Relaxed point defects in Bi14Mo5O36 (C2)

Each is one defect in a periodic cell, named by the atoms that it adds and removes. Nearby atoms may have rearranged, and its site needn't be the most stable one. Unless it was free, the lattice is the bulk crystal's, which may come from another functional.

One interstitial Na atom (Bi28Mo10NaO72, charge +1), loosely relaxed in r2SCAN:
111
Lattice="1.4571 -5.6649 -8.5403 -1.4571 -5.6649 8.5403 -17.2408 -2.8325 -0.0618" pbc="T T T"
O -13.614 -7.736 -7.728
O -0.345 -6.491 -6.862
Bi -9.864 -8.486 -6.615
O -3.282 -7.83 -6.265
O -8.201 -7.242 -5.915
Bi -15.367 -8.504 -5.818
O -5.873 -6.165 -5.35
O -11.113 -7.24 -5.272
O -13.788 -9.919 -4.825
O -13.822 -7.042 -4.832
Bi -3.672 -5.749 -4.774
Bi -6.476 -8.15 -4.56
O 0.731 -7.224 -4.364
O 0.725 -4.378 -4.29
Bi -9.265 -5.305 -3.973
Bi -12.106 -8.631 -3.831
O -1.976 -7.041 -3.837
O -1.919 -4.165 -3.695
Bi -14.962 -11.355 -3.569
Bi -14.95 -5.675 -3.372
O -4.69 -7.154 -3.339
O -4.616 -4.4 -3.256
O -9.93 -9.08 -3.141
O -7.497 -7.121 -2.955
Bi -0.464 -5.643 -2.814
O -7.545 -10.04 -2.73
O -7.546 -4.388 -2.669
Bi -3.232 -8.596 -2.329
O -12.424 -4.943 -2.318
Bi -3.223 -2.919 -2.283
O -12.43 -10.76 -2.215
Bi -5.87 -5.626 -1.952
O -15.356 -9.328 -1.713
O -15.605 -3.87 -1.72
Bi -8.627 -8.443 -1.628
O -13.414 -7.257 -1.559
O -10.366 -6.688 -1.612
Bi -8.607 -2.795 -1.596
O -16.425 -6.713 -1.388
O -16.599 -12.287 -1.32
Mo -11.327 -11.103 -0.862
O -2.173 -10.487 -0.937
Mo -11.566 -5.598 -0.871
O -2.156 -4.859 -0.949
O -1.326 -7.476 -0.824
O -1.116 -1.884 -0.848
O -5.219 -9.193 -0.715
O -5.182 -3.534 -0.694
Na -14.394 -11.459 -0.581
Mo -14.374 -8.368 -0.582
Mo -14.498 -3.164 -0.486
O -10.394 -9.711 -0.255
O -10.492 -4.311 -0.302
O -4.055 -6.861 -0.202
O -4.002 -1.184 -0.191
Mo -17.141 -5.694 -0.096
Mo -0.173 -8.535 0.021
O -13.236 -9.52 0.139
O -13.25 -4.261 0.179
O -6.78 -7.074 0.348
O -6.76 -1.397 0.328
O -12.047 -11.965 0.511
Mo -2.854 -11.339 0.492
Mo -2.823 -5.753 0.457
O -12.012 -6.51 0.659
O -16.15 -10.429 0.764
Mo -5.686 -8.38 0.835
O -15.123 -7.573 0.843
O -15.957 -4.647 0.766
Mo -5.678 -2.702 0.83
O -0.655 -3.807 1.248
O -0.884 -9.538 1.314
O -3.835 -10.232 1.436
O -3.724 -4.605 1.43
O -6.839 -3.841 1.539
Bi -8.57 -11.27 1.62
O -6.851 -9.511 1.556
Bi -8.56 -5.623 1.569
O -1.762 -6.547 1.668
Bi -11.34 -8.435 1.947
O -4.76 -7.815 2.273
Bi -13.975 -5.795 2.254
Bi -14.02 -11.414 2.444
O -9.637 -7.227 2.611
Bi -16.815 -8.518 2.699
O -9.717 -9.97 2.934
O -9.754 -4.285 2.855
O -7.365 -6.135 3.208
Bi -2.374 -8.482 3.322
O -12.59 -7.239 3.288
O -12.505 -4.322 3.278
Bi -2.421 -2.809 3.264
O -12.567 -10.039 3.398
O -15.337 -7.035 3.622
O -15.248 -9.913 3.753
Bi -5.132 -5.764 3.761
Bi -7.927 -8.143 3.987
O -0.745 -4.381 4.207
O -0.744 -7.218 4.252
Bi -10.708 -5.334 4.515
O -3.452 -7.043 4.743
Bi -13.567 -8.618 4.792
O -3.409 -4.155 4.771
O -6.143 -7.159 5.212
O -6.094 -4.402 5.257
O -11.347 -8.981 5.379
O -8.939 -7.149 5.627
Bi -1.918 -5.662 5.707
Bi -7.345 -5.605 6.576
O -15.049 -7.723 7.04
O -11.54 -6.52 7.011

One interstitial Na atom (Bi28Mo10NaO72, charge -1, atomic moments summing to 1.8 μB), loosely relaxed in r2SCAN:
111
Lattice="1.4571 -5.6649 -8.5403 -1.4571 -5.6649 8.5403 -17.2408 -2.8325 -0.0618" pbc="T T T"
O -13.558 -7.801 -7.734
O -0.34 -6.525 -7.053
Bi -9.882 -8.521 -6.607
O -3.333 -7.848 -6.341
O -8.246 -7.31 -5.848
Bi -15.329 -8.465 -5.626
O -5.926 -6.25 -5.398
O -11.199 -7.285 -5.326
O -13.882 -6.943 -4.852
Bi -3.764 -5.793 -4.753
O -13.854 -9.793 -4.694
Bi -6.577 -8.207 -4.488
O 0.705 -7.223 -4.28
O 0.698 -4.376 -4.246
Bi -9.257 -5.352 -3.855
O -2.04 -7.07 -3.834
Bi -12.077 -8.63 -3.744
O -1.965 -4.151 -3.722
Bi -14.799 -5.567 -3.393
Bi -14.788 -11.225 -3.342
O -9.885 -8.958 -3.259
O -4.755 -7.195 -3.307
O -4.659 -4.444 -3.21
O -7.539 -7.087 -2.92
Bi -0.472 -5.714 -2.832
O -7.615 -10.014 -2.691
O -7.615 -4.355 -2.643
O -12.453 -10.704 -2.472
Bi -3.273 -8.596 -2.355
O -12.445 -5.027 -2.435
Bi -3.257 -2.945 -2.329
O -15.325 -9.289 -1.95
Bi -5.989 -5.654 -1.918
O -10.237 -6.59 -1.645
Bi -8.87 -8.396 -1.51
Bi -8.87 -2.715 -1.524
O -13.389 -7.366 -1.337
O -16.612 -12.146 -1.23
O -16.343 -6.98 -1.205
O -1.345 -7.39 -0.989
O -1.033 -2.006 -1.032
Mo -11.63 -11.164 -0.866
Mo -11.606 -5.526 -0.873
O -2.209 -10.48 -0.796
O -2.015 -4.709 -0.839
O -5.128 -9.263 -0.631
Mo -14.437 -8.538 -0.558
O -5.154 -3.606 -0.581
Mo -14.165 -2.866 -0.568
O -10.516 -9.704 -0.455
O -10.428 -4.156 -0.391
O -3.977 -6.763 -0.322
O -4.141 -1.166 -0.265
Mo -17.21 -5.872 -0.118
Na 0.002 -11.287 -0.032
O -13.293 -9.797 -0.025
Mo -0.119 -8.252 0.016
O -13.148 -4.194 0.064
O -6.864 -1.397 0.233
O -6.795 -7.133 0.268
Mo -2.71 -5.781 0.433
Mo -3.024 -11.362 0.512
O -16.033 -4.742 0.533
O -16.088 -10.022 0.572
O -11.831 -6.393 0.748
O -11.81 -11.868 0.828
Mo -5.747 -8.438 0.842
Mo -5.804 -2.696 0.817
O -14.909 -7.73 1.02
O -0.643 -9.354 1.316
O -0.661 -3.819 1.395
O -1.588 -6.714 1.501
O -6.962 -3.828 1.544
Bi -8.705 -11.345 1.607
O -3.901 -10.304 1.613
O -6.918 -9.553 1.569
Bi -8.692 -5.667 1.56
O -3.537 -4.767 1.587
Bi -11.337 -8.536 1.859
O -4.767 -7.802 2.198
Bi -13.88 -5.857 2.21
Bi -13.902 -11.451 2.256
O -9.661 -7.348 2.568
Bi -16.715 -8.408 2.694
O -9.755 -10.015 2.945
O -9.795 -4.376 2.895
O -7.413 -6.216 3.142
O -12.59 -7.293 3.21
O -12.606 -10.041 3.311
Bi -2.342 -8.52 3.323
O -12.588 -4.343 3.328
Bi -2.358 -2.867 3.29
O -15.277 -9.864 3.741
O -15.315 -6.912 3.651
Bi -5.234 -5.781 3.702
Bi -8.044 -8.2 3.995
O -0.823 -4.392 4.16
O -0.768 -7.239 4.284
O -3.462 -7.022 4.628
Bi -13.541 -8.637 4.73
Bi -10.758 -5.335 4.652
O -3.442 -4.178 4.748
O -6.161 -7.199 5.162
O -6.152 -4.423 5.231
O -11.386 -8.984 5.314
Bi -1.932 -5.69 5.518
O -9.006 -7.111 5.579
Bi -7.451 -5.647 6.527
O -16.693 -9.051 6.654
O -11.66 -6.517 6.966
O -14.546 -7.311 7.289

One interstitial Na atom (Bi28Mo10NaO72, atomic moments summing to 0.9 μB), loosely relaxed in r2SCAN:
111
Lattice="1.4571 -5.6649 -8.5403 -1.4571 -5.6649 8.5403 -17.2408 -2.8325 -0.0618" pbc="T T T"
O -13.569 -7.767 -7.758
O -0.353 -6.518 -7.044
Bi -9.896 -8.443 -6.582
O -3.301 -7.812 -6.359
O -8.259 -7.251 -5.798
Bi -15.331 -8.475 -5.624
O -5.912 -6.24 -5.405
O -11.203 -7.266 -5.307
O -13.882 -6.956 -4.847
O -13.858 -9.813 -4.684
Bi -3.742 -5.776 -4.749
Bi -6.565 -8.178 -4.487
O 0.708 -7.226 -4.282
O 0.712 -4.374 -4.237
Bi -9.239 -5.315 -3.921
O -2.043 -7.076 -3.834
Bi -12.088 -8.647 -3.728
O -1.968 -4.149 -3.726
Bi -14.844 -5.592 -3.394
Bi -14.828 -11.254 -3.345
O -9.88 -8.969 -3.254
O -4.753 -7.175 -3.299
O -4.66 -4.43 -3.215
O -7.536 -7.089 -2.898
Bi -0.475 -5.712 -2.815
O -7.617 -10.038 -2.657
O -7.598 -4.344 -2.684
O -12.426 -10.697 -2.457
Bi -3.257 -8.58 -2.353
O -12.509 -4.995 -2.315
Bi -3.25 -2.944 -2.325
O -15.419 -9.376 -1.888
Bi -5.981 -5.647 -1.923
O -10.44 -6.702 -1.623
Bi -8.788 -2.644 -1.605
Bi -8.784 -8.513 -1.526
O -13.476 -7.453 -1.448
O -16.625 -12.155 -1.237
O -16.375 -6.974 -1.24
O -1.332 -7.373 -0.967
O -1.045 -2.001 -1.011
Mo -11.599 -11.167 -0.865
Mo -11.576 -5.558 -0.872
O -2.206 -10.482 -0.806
O -2.029 -4.712 -0.842
O -5.138 -9.267 -0.646
Mo -14.47 -8.583 -0.56
O -5.155 -3.59 -0.578
Mo -14.149 -2.856 -0.562
O -10.479 -9.709 -0.433
O -10.453 -4.281 -0.387
O -3.976 -6.774 -0.303
O -4.15 -1.142 -0.283
Na -17.231 -14.129 -0.088
Mo -17.216 -5.879 -0.118
O -13.291 -9.803 -0.01
Mo -0.115 -8.265 0.023
O -13.136 -4.145 0.147
O -6.87 -1.389 0.223
O -6.78 -7.139 0.291
Mo -2.711 -5.781 0.441
Mo -3.022 -11.351 0.508
O -16.031 -4.756 0.534
O -16.079 -10.071 0.639
O -12.013 -6.428 0.668
O -11.77 -11.88 0.823
Mo -5.727 -8.444 0.849
Mo -5.789 -2.675 0.818
O -14.939 -7.722 0.986
O -0.673 -9.368 1.304
O -0.659 -3.839 1.395
O -1.594 -6.704 1.522
Bi -8.681 -11.346 1.587
O -3.902 -10.279 1.595
O -6.907 -9.557 1.57
Bi -8.636 -5.636 1.578
O -3.542 -4.761 1.588
O -6.931 -3.802 1.578
Bi -11.333 -8.552 1.846
O -4.762 -7.804 2.218
Bi -13.927 -5.839 2.214
Bi -13.951 -11.432 2.28
O -9.65 -7.328 2.518
Bi -16.727 -8.43 2.693
O -9.754 -9.992 2.917
O -9.781 -4.35 2.886
O -12.589 -7.27 3.192
O -7.401 -6.19 3.168
O -12.588 -10.028 3.299
Bi -2.351 -8.515 3.313
O -12.58 -4.336 3.318
Bi -2.359 -2.864 3.281
O -15.251 -9.9 3.738
O -15.302 -6.951 3.667
Bi -5.198 -5.766 3.705
Bi -8.002 -8.186 3.969
O -0.807 -4.382 4.167
O -0.759 -7.234 4.276
O -3.451 -7.015 4.628
Bi -10.79 -5.328 4.584
Bi -13.551 -8.597 4.699
O -3.434 -4.181 4.747
O -6.155 -7.193 5.158
O -6.133 -4.41 5.232
O -11.389 -8.972 5.31
Bi -1.923 -5.681 5.527
O -8.995 -7.118 5.563
Bi -7.394 -5.638 6.535
O -16.673 -9.06 6.665
O -11.612 -6.49 6.954
O -14.513 -7.32 7.288
